Relaxed point defects in B4C (Cm)

Each is one defect in a periodic cell, named by the atoms that it adds and removes. Nearby atoms may have rearranged, and its site needn't be the most stable one. Unless it was free, the lattice is the bulk crystal's, which may come from another functional.

One interstitial Co atom (B96C24Co, charge +1, atomic moments summing to 1.8 μB), loosely relaxed in r2SCAN:
121
Lattice="-4.8624 0 8.8414 -8.7529 -5.5945 -0.0006 8.7529 -5.5945 0.0006" pbc="T T T"
B 0.862 -9.741 0.516
B 0.866 -7.042 0.515
B 5.24 -6.956 0.522
B -3.472 -6.945 0.509
B -3.509 -4.232 0.523
B 0.789 -4.195 0.491
B 5.283 -4.243 0.508
B 0.791 -1.398 0.492
B -1.985 -9.288 1.346
B -1.985 -7.496 1.344
B 2.375 -6.527 1.348
B -6.371 -6.406 1.324
B 2.381 -4.783 1.323
B -6.38 -4.662 1.345
B -2.011 -3.698 1.346
Co 2.081 -2.798 1.322
B -2.012 -1.896 1.343
B -0.578 -10.264 1.436
B -4.864 -7.472 1.419
B 3.804 -7.489 1.429
B -0.577 -6.518 1.436
B -0.611 -4.709 1.438
B -4.948 -3.698 1.432
B 3.89 -3.714 1.421
B -0.61 -0.884 1.441
B 0.936 -9.75 2.276
B -3.412 -6.957 2.283
B 0.938 -7.031 2.275
B 5.311 -6.967 2.274
B -3.439 -4.219 2.274
B 0.881 -4.215 2.31
B 5.341 -4.231 2.282
B 0.883 -1.378 2.31
B -2.533 -8.391 2.796
B -6.944 -5.567 2.798
B 1.808 -5.619 2.799
B -2.565 -2.795 2.792
B -4.307 -8.392 2.925
B -8.751 -5.565 2.916
B 0.001 -5.624 2.915
B -4.358 -2.796 2.906
C 1.073 -8.391 3.104
C -3.299 -5.59 3.103
C 5.453 -5.598 3.105
C 1.076 -2.796 3.139
B -0.264 -8.391 3.599
B -4.641 -5.581 3.584
B 4.111 -5.607 3.587
B -0.281 -2.798 3.568
C -1.604 -8.391 4.091
C -5.987 -5.59 4.076
C 2.765 -5.595 4.077
C -1.615 -2.796 4.081
B -6.8 -8.391 4.446
C -5.064 -8.389 4.394
C -9.458 -5.584 4.399
B -2.43 -5.592 4.424
C -0.705 -5.601 4.4
B -6.806 -2.797 4.421
C -5.079 -2.796 4.392
B -2.431 -0.002 4.425
B -1.558 -7.031 4.948
B 2.816 -6.955 4.945
B -5.932 -6.949 4.943
B -5.935 -4.231 4.944
B -1.557 -4.157 4.947
B 2.823 -4.236 4.941
B -1.556 -1.437 4.946
B -1.562 -9.75 4.95
B -4.419 -9.295 5.756
B -4.418 -7.49 5.755
B -8.801 -6.492 5.764
B -0.05 -6.498 5.767
B -8.803 -4.692 5.764
B -0.047 -4.699 5.764
B -4.423 -3.699 5.758
B -4.423 -1.897 5.756
B -3.001 -10.281 5.852
B -7.376 -7.479 5.857
B 1.373 -7.483 5.853
B -3 -6.5 5.852
B -3 -4.681 5.852
B -7.38 -3.703 5.854
B 1.377 -3.705 5.859
B -3.001 -0.91 5.856
B -1.487 -9.765 6.695
B -5.856 -6.969 6.686
B -1.487 -7.017 6.693
B 2.891 -6.965 6.689
B -5.862 -4.221 6.689
B -1.481 -4.167 6.692
B 2.898 -4.219 6.684
B -1.48 -1.427 6.691
B -4.975 -8.391 7.198
B -9.367 -5.593 7.209
B -0.614 -5.595 7.21
B -4.988 -2.796 7.189
B -6.758 -8.392 7.32
B -11.165 -5.594 7.318
B -2.412 -5.595 7.317
B -6.783 -2.797 7.324
C -1.355 -8.391 7.516
C -5.739 -5.599 7.508
C 3.014 -5.588 7.509
C -1.312 -2.797 7.498
B -2.7 -8.391 7.978
B -7.086 -5.582 7.97
B 1.668 -5.605 7.971
B -2.619 -2.796 8.106
C -4.037 -8.391 8.495
C -8.414 -5.586 8.498
C 0.339 -5.6 8.498
C -4.04 -2.795 8.48
B -4.902 -11.16 8.839
B -9.155 -8.392 8.789
C -7.458 -8.389 8.811
B -0.49 -8.393 8.836
C -11.908 -5.569 8.802
B -4.9 -5.624 8.837
C -3.154 -5.617 8.802
C -7.511 -2.796 8.814

One interstitial Co atom (B96C24Co, charge +2, atomic moments summing to 2.7 μB), loosely relaxed in r2SCAN:
121
Lattice="-4.8624 0 8.8414 -8.7529 -5.5945 -0.0006 8.7529 -5.5945 0.0006" pbc="T T T"
B 0.866 -9.736 0.517
B 0.869 -7.046 0.516
B 5.244 -6.956 0.526
B -3.464 -6.938 0.51
B -3.506 -4.232 0.526
B 0.816 -4.206 0.485
B 5.292 -4.249 0.509
B 0.819 -1.386 0.486
B -1.982 -9.287 1.344
B -1.982 -7.498 1.342
B -6.365 -6.385 1.33
B 2.388 -4.805 1.328
B -2.006 -3.698 1.347
B -2.006 -1.898 1.345
B -0.573 -10.263 1.433
B 3.811 -7.49 1.435
B -4.847 -7.446 1.431
B -0.573 -6.518 1.433
B 2.376 -6.54 1.357
B -0.601 -4.705 1.428
B -6.377 -4.649 1.355
B -4.942 -3.696 1.437
B 3.908 -3.739 1.433
Co 2.132 -2.798 1.384
B -0.6 -0.887 1.431
B 0.934 -9.746 2.28
B -7.869 -6.958 2.303
B -3.399 -6.952 2.286
B 0.935 -7.035 2.278
B 5.318 -6.968 2.278
B -3.434 -4.219 2.278
B 0.881 -4.227 2.303
B 5.355 -4.236 2.285
B -2.531 -8.391 2.798
B -6.944 -5.559 2.808
B 1.808 -5.626 2.808
B -2.56 -2.796 2.794
B -4.313 -8.392 2.931
B -8.755 -5.559 2.917
B -0.004 -5.628 2.915
B -4.354 -2.796 2.912
C 1.068 -8.391 3.11
C -3.298 -5.59 3.106
C 5.453 -5.598 3.107
C 1.082 -2.795 3.111
B -0.29 -2.797 3.533
B -0.267 -8.39 3.608
B -4.639 -5.573 3.593
B 4.112 -5.615 3.594
C -1.611 -8.39 4.093
C -5.986 -5.588 4.08
C 2.765 -5.597 4.08
C -1.606 -2.796 4.085
B -6.801 -8.391 4.439
C -5.069 -8.39 4.396
C -9.461 -5.584 4.401
B -2.431 -5.594 4.425
C -0.706 -5.601 4.402
B -6.806 -2.798 4.424
C -5.078 -2.796 4.398
B -2.432 -0.001 4.426
B 2.813 -6.956 4.948
B -5.936 -6.948 4.943
B -5.937 -4.231 4.948
B -1.556 -4.16 4.943
B 2.82 -4.239 4.942
B -1.554 -1.434 4.943
B -1.566 -9.75 4.953
B -1.562 -7.033 4.952
B -4.425 -9.295 5.761
B -4.425 -7.49 5.76
B -8.801 -6.49 5.762
B -0.052 -6.5 5.771
B -8.805 -4.691 5.767
B -0.047 -4.701 5.762
B -4.43 -3.699 5.764
B -4.431 -1.896 5.761
B -3.006 -10.279 5.854
B -7.383 -7.479 5.851
B 1.37 -7.483 5.855
B -3.005 -6.503 5.855
B -3.005 -4.681 5.853
B -7.382 -3.705 5.856
B 1.371 -3.707 5.853
B -3.005 -0.911 5.856
B -1.488 -9.762 6.697
B -5.863 -6.97 6.686
B -1.487 -7.02 6.696
B 2.885 -6.963 6.694
B -5.867 -4.223 6.693
B -1.484 -4.176 6.689
B 2.891 -4.218 6.685
B -1.483 -1.418 6.689
B -4.986 -8.391 7.202
B -9.368 -5.59 7.214
B -0.616 -5.596 7.215
B -5.01 -2.796 7.199
B -6.773 -8.392 7.316
B -11.163 -5.587 7.321
B -2.411 -5.602 7.32
B -6.793 -2.797 7.33
C -1.354 -8.391 7.522
C -5.738 -5.601 7.508
C 3.015 -5.587 7.51
C -1.319 -2.797 7.509
B -2.696 -2.796 7.856
B -2.701 -8.391 7.975
B -7.085 -5.578 7.969
B 1.668 -5.609 7.969
C -4.039 -8.391 8.493
C -8.414 -5.584 8.499
C 0.339 -5.602 8.499
C -4.018 -2.796 8.481
B -4.898 -11.154 8.834
B -9.187 -8.392 8.814
C -7.478 -8.39 8.809
C -11.898 -5.567 8.803
B -4.897 -5.63 8.832
C -3.146 -5.62 8.802
B -9.24 -2.798 8.839
C -7.511 -2.796 8.819

One interstitial Co atom (B252C63Co, charge -1), relaxed in r2SCAN:
316
Lattice="1.4592 0 13.2627 -10.6981 -8.3917 -4.4216 10.6981 -8.3917 4.4216" pbc="T T T"
B -8.266 -9.214 -3.088
B -8.322 -7.467 -3.076
B -5.34 -9.765 -2.137
B -5.374 -7.018 -2.149
B -4.457 -11.19 -1.626
B -8.906 -8.361 -1.626
B -4.5 -5.594 -1.634
B -6.256 -11.189 -1.516
B -6.296 -5.592 -1.521
C -5.229 -8.388 -1.314
B -6.591 -8.409 -0.889
B -2.196 -11.189 -0.845
B -2.215 -5.591 -0.845
C -7.925 -8.39 -0.353
C -3.525 -11.189 -0.323
C -3.555 -5.594 -0.34
C -2.64 -13.986 -0.023
B -4.372 -8.388 0.005
C -2.64 -8.394 -0.023
C -2.65 -2.798 -0.033
B 0.862 -15.339 0.521
B -3.497 -12.551 0.529
B 0.873 -12.624 0.52
B -3.498 -9.827 0.53
B 0.874 -9.754 0.519
B -7.869 -9.749 0.522
B -7.874 -7.033 0.517
B -3.501 -6.955 0.524
B 0.861 -7.04 0.522
B -3.512 -4.232 0.522
B 0.822 -4.138 0.501
B 0.821 -1.457 0.502
B -1.997 -14.886 1.343
B -1.991 -13.088 1.347
B 2.383 -12.09 1.341
B -6.362 -10.289 1.347
B 2.384 -10.289 1.341
B -1.992 -9.291 1.347
B -1.996 -7.493 1.342
B -6.368 -6.497 1.341
B 2.376 -6.52 1.347
B 2.432 -4.773 1.332
B -2.004 -3.701 1.339
B -2.003 -1.894 1.339
B -0.583 -15.864 1.429
B -0.57 -12.098 1.43
B -0.569 -10.28 1.43
B -4.943 -9.3 1.435
B -4.945 -7.483 1.434
B -0.584 -6.515 1.428
B -0.594 -4.704 1.438
Co 2.137 -2.796 1.439
B -0.594 -0.891 1.437
B 0.932 -15.34 2.27
B -3.427 -12.565 2.277
B 0.946 -12.607 2.271
B 5.324 -12.562 2.269
B -7.8 -9.764 2.274
B -3.428 -9.813 2.278
B 0.947 -9.771 2.27
B 5.322 -9.816 2.27
B -7.805 -7.019 2.269
B -3.43 -6.969 2.272
B 0.931 -7.038 2.271
B 5.325 -6.968 2.271
B -3.438 -4.219 2.271
B 0.902 -4.207 2.295
B 5.358 -4.221 2.286
B 0.902 -1.389 2.297
B -2.555 -13.988 2.791
B 1.822 -11.189 2.787
B -2.555 -8.39 2.791
B 6.198 -8.393 2.788
B 1.793 -5.626 2.796
B -2.564 -2.797 2.786
B 0.024 -11.188 2.897
B -4.351 -8.391 2.907
B 4.402 -8.393 2.9
B 0.006 -5.619 2.909
C 1.075 -13.972 3.1
C -3.302 -11.189 3.102
C 5.45 -11.189 3.096
C -7.673 -8.391 3.1
C 1.075 -8.406 3.1
C -3.303 -5.595 3.098
C 5.469 -5.599 3.108
C 1.079 -2.799 3.158
B 4.107 -5.577 3.533
B -0.269 -13.991 3.569
B -4.644 -11.189 3.585
B 4.108 -11.189 3.572
B -9.016 -8.396 3.577
B -0.269 -8.387 3.569
B 8.483 -8.396 3.576
B -4.645 -5.6 3.574
B -0.274 -2.798 3.554
C -1.606 -13.987 4.081
C -5.982 -11.189 4.086
C 2.77 -11.189 4.079
C -1.606 -8.391 4.081
C 7.143 -8.393 4.082
C -5.984 -5.595 4.079
C 2.773 -5.596 4.069
C -1.614 -2.797 4.076
B 1.949 -13.985 4.417
C 3.682 -13.988 4.393
B -2.428 -11.188 4.421
C -0.692 -11.19 4.391
B 6.315 -11.189 4.42
B -6.804 -8.397 4.425
C -5.072 -8.396 4.399
B 1.949 -8.392 4.417
C 3.682 -8.392 4.393
B -2.435 -5.595 4.421
C -0.704 -5.603 4.397
B 6.326 -5.597 4.427
C 3.696 -2.798 4.404
B 1.957 -2.797 4.451
B -1.556 -12.625 4.942
B 2.822 -12.551 4.942
B -1.554 -9.753 4.941
B 2.82 -9.827 4.943
B 7.188 -9.755 4.943
B -5.931 -6.96 4.941
B -1.562 -7.033 4.945
B 2.826 -6.953 4.937
B 7.195 -7.032 4.947
B -1.559 -4.157 4.939
B 2.828 -4.237 4.944
B -5.935 -9.833 4.96
B -0.049 -15.883 5.761
B 1.377 -14.896 5.847
B 1.379 -13.078 5.848
B 4.329 -13.087 5.761
B -0.041 -12.09 5.757
B -0.041 -10.288 5.757
B -4.431 -9.299 5.777
B 1.379 -9.3 5.848
B 4.328 -9.291 5.761
B -7.374 -7.486 5.849
B -4.426 -7.496 5.764
B 1.377 -7.481 5.847
B 4.331 -7.49 5.762
B -0.049 -6.495 5.762
B -0.047 -4.693 5.761
B 4.335 -3.698 5.769
B -0.048 -0.901 5.762
B -2.997 -12.097 5.856
B 5.744 -12.097 5.852
B -2.997 -10.281 5.856
B 5.745 -10.281 5.853
B -7.38 -9.306 5.859
B -3.005 -6.508 5.854
B 5.753 -6.503 5.855
B -3.003 -4.689 5.852
B 5.756 -4.686 5.857
B 1.382 -3.708 5.861
B 1.382 -1.886 5.861
B -1.475 -12.61 6.689
B 2.895 -12.565 6.69
B -5.872 -9.835 6.718
B -1.474 -9.767 6.687
B 2.893 -9.813 6.691
B 7.261 -9.767 6.692
B -5.861 -6.972 6.689
B -1.484 -7.019 6.692
B 2.894 -6.967 6.689
B 7.267 -7.017 6.695
B -1.486 -4.174 6.687
B 2.897 -4.222 6.697
B 3.768 -13.988 7.208
B -0.595 -11.189 7.201
B -4.991 -8.395 7.212
B 3.768 -8.391 7.208
B -0.61 -5.597 7.206
B 3.771 -2.797 7.216
B 1.972 -13.987 7.319
B -2.382 -11.189 7.325
B 6.341 -11.188 7.321
B -6.79 -8.39 7.322
B 1.972 -8.39 7.319
B 10.705 -8.367 7.332
B -2.408 -5.597 7.321
B 6.347 -5.594 7.328
B 1.974 -2.797 7.326
C -1.347 -13.983 7.516
C -5.748 -11.189 7.546
C 3.025 -11.189 7.515
C -1.346 -8.395 7.516
C 7.395 -8.392 7.519
C -5.735 -5.595 7.518
C 3.025 -5.596 7.522
C -1.361 -2.797 7.507
B 1.684 -11.189 7.993
B -2.692 -8.389 7.985
B 6.053 -8.387 7.996
B 1.682 -5.59 7.999
C 0.347 -11.189 8.498
C -4.026 -8.384 8.494
C 4.714 -8.391 8.5
C 0.339 -5.596 8.494
B -0.48 -13.986 8.837
C 1.253 -13.988 8.813
B -4.791 -11.189 8.807
C -3.072 -11.19 8.814
B 3.892 -11.188 8.84
C 5.623 -11.189 8.815
C -7.524 -8.367 8.804
B -0.48 -8.391 8.837
C 1.253 -8.391 8.813
B 8.263 -8.389 8.843
C 9.994 -8.385 8.818
B -4.863 -5.594 8.839
C -3.13 -5.594 8.815
B 3.894 -5.588 8.847
C 5.626 -5.592 8.82
B -0.493 -2.797 8.829
C 1.241 -2.798 8.807
B 0.391 -15.424 9.361
B -3.962 -12.627 9.356
B 0.395 -12.552 9.361
B 4.764 -12.626 9.363
B -3.961 -9.752 9.355
B 0.393 -9.827 9.361
B 4.765 -9.752 9.363
B 9.137 -9.829 9.361
B -3.989 -7.032 9.363
B 0.392 -6.955 9.361
B 4.765 -7.027 9.364
B 9.137 -6.954 9.367
B -3.99 -4.158 9.362
B 0.38 -4.233 9.355
B 4.764 -4.153 9.381
B 0.382 -1.362 9.354
B 1.902 -14.89 10.182
B 1.902 -13.089 10.181
B -2.452 -12.09 10.187
B 6.274 -12.09 10.182
B -2.451 -10.289 10.187
B 6.274 -10.288 10.182
B 1.901 -9.289 10.181
B 1.902 -7.488 10.182
B -2.479 -6.495 10.183
B 6.271 -6.491 10.186
B -2.482 -4.693 10.179
B 6.268 -4.688 10.198
B 1.891 -3.697 10.176
B 1.892 -1.898 10.175
B -1.053 -14.895 10.269
B -1.044 -13.079 10.272
B 3.322 -12.099 10.271
B 3.322 -10.279 10.272
B -5.359 -10.204 10.276
B -1.045 -9.299 10.272
B 7.695 -9.297 10.273
B -1.053 -7.483 10.269
B 7.694 -7.478 10.275
B -5.436 -6.495 10.273
B 3.323 -6.5 10.27
B 3.318 -4.68 10.281
B -1.067 -3.707 10.259
B -1.066 -1.888 10.259
B 0.461 -15.411 11.111
B 0.469 -12.565 11.109
B 4.837 -12.613 11.113
B 0.468 -9.812 11.109
B 4.838 -9.765 11.112
B 9.211 -9.812 11.11
B 0.462 -6.968 11.11
B 4.836 -7.014 11.112
B 9.215 -6.966 11.113
B 0.446 -4.219 11.098
B 4.828 -4.151 11.139
B 0.447 -1.375 11.097
B 1.339 -13.988 11.627
B 5.713 -11.189 11.628
B 1.339 -8.391 11.627
B 10.088 -8.39 11.628
B 5.707 -5.591 11.634
B 1.312 -2.798 11.596
B -0.458 -13.987 11.743
B 3.916 -11.189 11.742
B -0.458 -8.391 11.742
B 8.29 -8.388 11.743
B 3.908 -5.595 11.744
B -0.474 -2.797 11.723
C 0.601 -11.189 11.93
C 4.963 -8.392 11.94
C 0.582 -5.594 11.934
B 3.621 -13.997 12.415
B 7.999 -11.19 12.413
B 3.62 -8.382 12.415
B 8.006 -5.598 12.408
B 3.693 -2.798 12.778
C 2.281 -13.98 12.919
C 6.66 -11.189 12.92
C 2.281 -8.398 12.919
C 11.037 -8.39 12.915
C 6.672 -5.603 12.915
C 2.21 -2.798 12.854
C 3.194 -11.19 13.235
C 7.568 -8.394 13.236
C 3.174 -5.621 13.226
B 1.461 -11.189 13.259
B 5.835 -8.392 13.26
B 1.452 -5.6 13.258
B 6.707 -9.829 13.785
B 6.71 -6.955 13.784
B 8.215 -9.294 14.601
B 8.22 -7.492 14.604
B 5.268 -13.074 14.693
B 5.267 -9.305 14.692
B 5.263 -7.491 14.696
B 5.338 -3.783 14.697
C 11.28 -8.393 16.356
B 12.151 -8.387 17.68

One interstitial Co atom (B252C63Co, atomic moments summing to 0.9 μB), relaxed in r2SCAN:
316
Lattice="1.4592 0 13.2627 -10.6981 -8.3917 -4.4216 10.6981 -8.3917 4.4216" pbc="T T T"
B -8.315 -9.227 -3.094
B -8.322 -7.469 -3.077
B -5.333 -9.761 -2.133
B -5.375 -7.016 -2.147
B -4.446 -11.189 -1.619
B -8.894 -8.365 -1.627
B -4.501 -5.594 -1.632
B -6.223 -11.189 -1.493
B -6.297 -5.592 -1.519
C -5.235 -8.388 -1.313
B -2.223 -5.591 -0.852
B -2.186 -11.189 -0.837
B -6.584 -8.388 -0.848
C -3.518 -11.189 -0.323
C -7.928 -8.392 -0.347
C -3.557 -5.594 -0.337
C -2.639 -13.985 -0.022
B -4.369 -8.39 0.007
C -2.639 -8.394 -0.022
B -0.025 -5.606 -0.004
C -2.653 -2.798 -0.032
B 0.866 -15.339 0.517
B -3.495 -12.55 0.531
B 0.874 -12.624 0.523
B -7.869 -9.75 0.526
B -3.497 -9.828 0.532
B 0.875 -9.754 0.522
B -7.878 -7.03 0.523
B -3.501 -6.955 0.526
B 0.865 -7.039 0.517
B -3.515 -4.232 0.524
B 0.797 -4.154 0.493
B 0.797 -1.44 0.494
B -1.997 -14.881 1.345
B -1.991 -13.086 1.349
B 2.383 -12.09 1.343
B -6.362 -10.288 1.35
B 2.384 -10.289 1.343
B -1.992 -9.293 1.349
B -1.996 -7.498 1.345
B -6.368 -6.497 1.343
B 2.376 -6.518 1.345
B 2.384 -4.76 1.326
B -2.01 -3.7 1.342
B -2.01 -1.895 1.342
B -0.581 -15.858 1.432
B -0.57 -12.097 1.431
B -0.569 -10.28 1.431
B -4.942 -9.301 1.437
B -4.944 -7.484 1.436
B -0.582 -6.52 1.431
B -0.605 -4.708 1.441
Co 2.129 -2.797 1.411
B -0.605 -0.887 1.441
B 0.936 -15.343 2.275
B -3.427 -12.564 2.279
B 0.946 -12.608 2.272
B 5.323 -12.563 2.271
B -7.801 -9.764 2.277
B -3.428 -9.814 2.28
B 0.947 -9.77 2.271
B 5.321 -9.815 2.272
B -7.806 -7.019 2.273
B -3.429 -6.969 2.274
B 0.935 -7.035 2.276
B 5.324 -6.971 2.274
B -3.442 -4.22 2.274
B 0.885 -4.211 2.303
B 5.365 -4.226 2.29
B 0.885 -1.384 2.304
B -2.555 -13.987 2.794
B 1.822 -11.189 2.789
B -2.555 -8.392 2.794
B 6.197 -8.393 2.79
B 1.804 -5.622 2.794
B -2.568 -2.797 2.788
B 0.024 -11.188 2.9
B -4.351 -8.391 2.909
B 4.401 -8.393 2.903
B 0 -5.621 2.911
C 1.073 -13.976 3.101
C -3.301 -11.189 3.104
C 5.448 -11.189 3.096
C -7.674 -8.391 3.102
C 1.073 -8.402 3.101
C -3.304 -5.595 3.1
C 5.463 -5.599 3.108
C 1.067 -2.798 3.157
B -0.269 -13.98 3.578
B -4.643 -11.189 3.586
B 4.106 -11.189 3.574
B -9.017 -8.393 3.579
B -0.269 -8.398 3.578
B 8.475 -8.395 3.57
B -4.646 -5.599 3.577
B 4.114 -5.598 3.574
B -0.285 -2.798 3.578
C -1.607 -13.986 4.084
C -5.982 -11.189 4.085
C 2.769 -11.189 4.082
C -1.607 -8.392 4.083
C 7.141 -8.393 4.084
C -5.985 -5.596 4.081
C 2.77 -5.595 4.074
C -1.623 -2.797 4.08
B 1.947 -13.984 4.419
C 3.68 -13.987 4.395
B -2.427 -11.188 4.422
C -0.692 -11.19 4.393
B 6.313 -11.189 4.42
B -6.805 -8.397 4.426
C -5.073 -8.396 4.4
B 1.947 -8.392 4.419
C 3.68 -8.392 4.395
B 10.674 -8.38 4.418
B -2.438 -5.596 4.423
C -0.706 -5.603 4.399
B 6.329 -5.596 4.429
C 3.7 -2.798 4.406
B 1.957 -2.797 4.451
B -1.555 -12.624 4.945
B 2.821 -12.55 4.944
B -1.553 -9.754 4.944
B 2.819 -9.828 4.945
B 7.185 -9.754 4.944
B -5.932 -6.959 4.943
B -1.563 -7.034 4.948
B 2.822 -6.957 4.943
B 7.195 -7.032 4.948
B -1.563 -4.16 4.944
B 2.827 -4.236 4.949
B -5.935 -9.834 4.958
B -0.05 -15.882 5.763
B 4.327 -13.088 5.763
B -0.04 -12.09 5.759
B -0.04 -10.288 5.759
B -4.429 -9.299 5.776
B 4.327 -9.291 5.763
B -4.426 -7.496 5.766
B 4.331 -7.49 5.764
B -0.05 -6.496 5.764
B -0.048 -4.694 5.762
B 4.335 -3.699 5.772
B -0.049 -0.901 5.763
B 1.375 -14.896 5.851
B 1.379 -13.078 5.851
B -2.996 -12.097 5.857
B 5.742 -12.097 5.854
B -2.996 -10.281 5.857
B 5.743 -10.28 5.854
B -7.381 -9.308 5.859
B 1.378 -9.3 5.851
B -7.376 -7.487 5.851
B 1.375 -7.482 5.851
B -3.006 -6.508 5.856
B 5.754 -6.502 5.857
B -3.004 -4.689 5.855
B 5.757 -4.685 5.859
B 1.38 -3.708 5.862
B 1.381 -1.886 5.862
B -1.474 -12.611 6.69
B 2.894 -12.565 6.692
B -5.869 -9.833 6.713
B -1.472 -9.767 6.689
B 2.893 -9.813 6.693
B 7.258 -9.766 6.694
B -5.861 -6.972 6.691
B -1.485 -7.019 6.695
B 2.894 -6.967 6.693
B 7.268 -7.017 6.697
B -1.487 -4.174 6.69
B 2.896 -4.221 6.7
B 3.768 -13.988 7.21
B -0.592 -11.189 7.203
B -4.99 -8.396 7.213
B 3.768 -8.391 7.211
B -0.61 -5.596 7.208
B 3.771 -2.797 7.218
B 1.972 -13.987 7.322
B -2.377 -11.188 7.322
B 6.338 -11.188 7.324
B -6.788 -8.393 7.319
B 1.972 -8.39 7.322
B 10.698 -8.365 7.333
B -2.408 -5.597 7.324
B 6.347 -5.594 7.33
B 1.973 -2.797 7.328
C -1.346 -13.983 7.518
C -5.736 -11.189 7.544
C 3.026 -11.189 7.516
C -1.346 -8.395 7.518
C 7.394 -8.392 7.521
C -5.732 -5.595 7.518
C 3.024 -5.595 7.523
C -1.361 -2.797 7.509
B 1.685 -11.189 7.996
B -2.691 -8.385 7.984
B 6.052 -8.388 7.999
B 1.681 -5.593 8.001
C 0.348 -11.189 8.501
C -4.027 -8.385 8.497
C 4.714 -8.391 8.503
C 0.338 -5.596 8.496
B -0.479 -13.986 8.839
C 1.253 -13.989 8.815
B -4.765 -11.189 8.792
C -3.069 -11.19 8.813
B 3.891 -11.189 8.841
C 5.622 -11.19 8.817
C -7.522 -8.37 8.806
B -0.479 -8.391 8.84
C 1.253 -8.391 8.815
B 8.26 -8.389 8.844
C 9.992 -8.384 8.821
B -4.863 -5.593 8.839
C -3.13 -5.595 8.816
B 3.893 -5.588 8.847
C 5.626 -5.591 8.821
B -0.495 -2.797 8.831
C 1.24 -2.798 8.808
B 0.39 -15.424 9.363
B -3.95 -12.634 9.359
B 0.397 -12.551 9.362
B 4.763 -12.626 9.365
B 0.395 -9.827 9.363
B 4.764 -9.752 9.365
B 9.134 -9.827 9.366
B -3.949 -9.746 9.357
B -3.988 -7.03 9.365
B 0.392 -6.955 9.362
B 4.765 -7.027 9.366
B 9.136 -6.952 9.369
B -3.991 -4.158 9.364
B 0.379 -4.233 9.356
B 4.765 -4.153 9.379
B 0.38 -1.362 9.355
B 1.901 -14.891 10.183
B 1.903 -13.089 10.182
B -2.446 -12.092 10.188
B 6.273 -12.09 10.184
B -2.446 -10.287 10.187
B 6.274 -10.288 10.184
B 1.903 -9.289 10.182
B 1.902 -7.488 10.183
B -2.478 -6.496 10.185
B 6.272 -6.49 10.187
B -2.483 -4.694 10.18
B 6.27 -4.689 10.197
B 1.89 -3.697 10.177
B 1.891 -1.898 10.176
B -1.053 -14.894 10.271
B -1.039 -13.079 10.274
B 3.322 -12.098 10.273
B -5.326 -10.276 10.28
B 3.322 -10.279 10.274
B -1.04 -9.299 10.274
B 7.693 -9.297 10.276
B -1.053 -7.484 10.272
B 7.693 -7.478 10.277
B -5.432 -6.498 10.273
B 3.322 -6.499 10.272
B 3.318 -4.678 10.281
B -1.069 -3.706 10.261
B -1.068 -1.888 10.261
B 0.461 -15.409 11.112
B 0.472 -12.565 11.111
B 4.837 -12.612 11.114
B 0.47 -9.813 11.112
B 4.839 -9.766 11.113
B 9.21 -9.812 11.112
B 0.462 -6.969 11.111
B 4.836 -7.014 11.114
B 9.214 -6.967 11.115
B 0.444 -4.219 11.099
B 4.831 -4.153 11.134
B 0.445 -1.375 11.098
B 1.34 -13.988 11.628
B 5.713 -11.189 11.63
B 1.34 -8.391 11.628
B 10.088 -8.391 11.63
B 5.708 -5.591 11.634
B 1.308 -2.797 11.597
B -0.456 -13.985 11.745
B 3.916 -11.188 11.744
B -0.456 -8.392 11.745
B 8.29 -8.389 11.745
B 3.91 -5.592 11.741
B -0.477 -2.796 11.726
C 0.607 -11.189 11.931
C 4.966 -8.391 11.939
C 0.578 -5.594 11.934
B 3.623 -13.987 12.41
B 7.997 -11.189 12.415
B 3.622 -8.391 12.41
B 8.007 -5.602 12.406
B 3.69 -2.798 12.734
C 2.285 -13.982 12.921
C 6.659 -11.189 12.923
C 2.285 -8.396 12.921
C 11.036 -8.39 12.918
C 6.671 -5.601 12.919
C 2.213 -2.797 12.858
C 3.196 -11.19 13.238
C 7.568 -8.393 13.238
C 3.176 -5.618 13.227
B 1.464 -11.189 13.26
B 5.835 -8.392 13.26
B 6.706 -9.829 13.786
B 6.712 -6.957 13.786
B 8.214 -9.293 14.602
B 8.22 -7.491 14.607
B 5.265 -13.076 14.695
B 5.265 -9.303 14.694
B 5.267 -7.489 14.695
B 5.372 -3.712 14.702
C 11.276 -8.392 16.355
